Relaxed surfaces of Hg2TaAlO6 (R-3)

Miller indices refer to the conventional cell with roughly a = 5.3 Å, c = 13.3 Å. A slab's termination, or an adsorbate's site, needn't be the most stable one. Unless it was free, the lattice is the bulk crystal's, which may come from another functional.

A (10-14) slab (6 Al, 12 Hg, 36 O and 6 Ta atoms), relaxed in r2SCAN+rVV10 with the first 24 atoms held:
60
Lattice="5.3548 0 0 0 7.6505 0 0 0 30.9014" pbc="T T F"
O 1.526 3.641 12.474
O 3.774 7.466 12.528
O 4.258 4.241 12.912
O 1.152 0.416 12.965
Al 2.677 0.077 14.085
Hg 0 1.973 14.108
O 3.107 1.952 14.084
Ta 2.677 3.902 14.085
Hg 0 5.832 14.062
O 2.248 5.853 14.086
O 4.203 7.389 15.205
O 1.097 3.564 15.259
O 1.581 0.339 15.643
O 3.829 4.164 15.696
Ta 0 0 16.816
Hg 2.677 1.929 16.793
O 4.926 1.951 16.817
Al 0 3.825 16.816
O 0.429 5.699 16.815
Hg 2.677 5.721 16.839
O 1.526 3.486 17.936
O 3.774 7.312 17.989
O 1.152 0.262 18.427
O 4.258 4.087 18.374
O 1.04 0.29 7.641
O 4.55 4.131 7.629
Hg 0.074 6.048 7.827
Hg 0.068 2.147 7.889
O 2.948 2.095 8.379
O 2.551 5.914 8.38
Al 2.541 0.234 8.776
Ta 2.836 4.041 8.85
O 4.17 7.627 9.663
O 1.201 3.763 9.772
O 1.598 0.453 10.27
O 3.862 4.287 10.343
Ta 5.269 0.147 11.243
O 4.946 2.102 11.343
Al 0.061 3.958 11.343
O 0.404 5.848 11.32
Hg 2.685 2.01 11.455
Hg 2.599 5.9 11.485
Hg 5.347 1.893 19.447
Hg 0.079 5.653 19.416
O 3.086 1.8 19.558
O 2.274 5.705 19.581
Al 2.617 7.595 19.559
Ta 2.763 3.755 19.658
O 1.08 3.45 20.631
O 4.17 7.266 20.558
O 1.477 0.139 21.13
O 3.862 3.926 21.239
Al 0.136 3.669 22.126
Ta 5.196 7.512 22.052
O 5.084 1.808 22.523
O 0.127 5.639 22.521
Hg 2.61 1.756 23.013
Hg 2.604 5.505 23.075
O 1.638 3.613 23.26
O 3.482 7.421 23.272
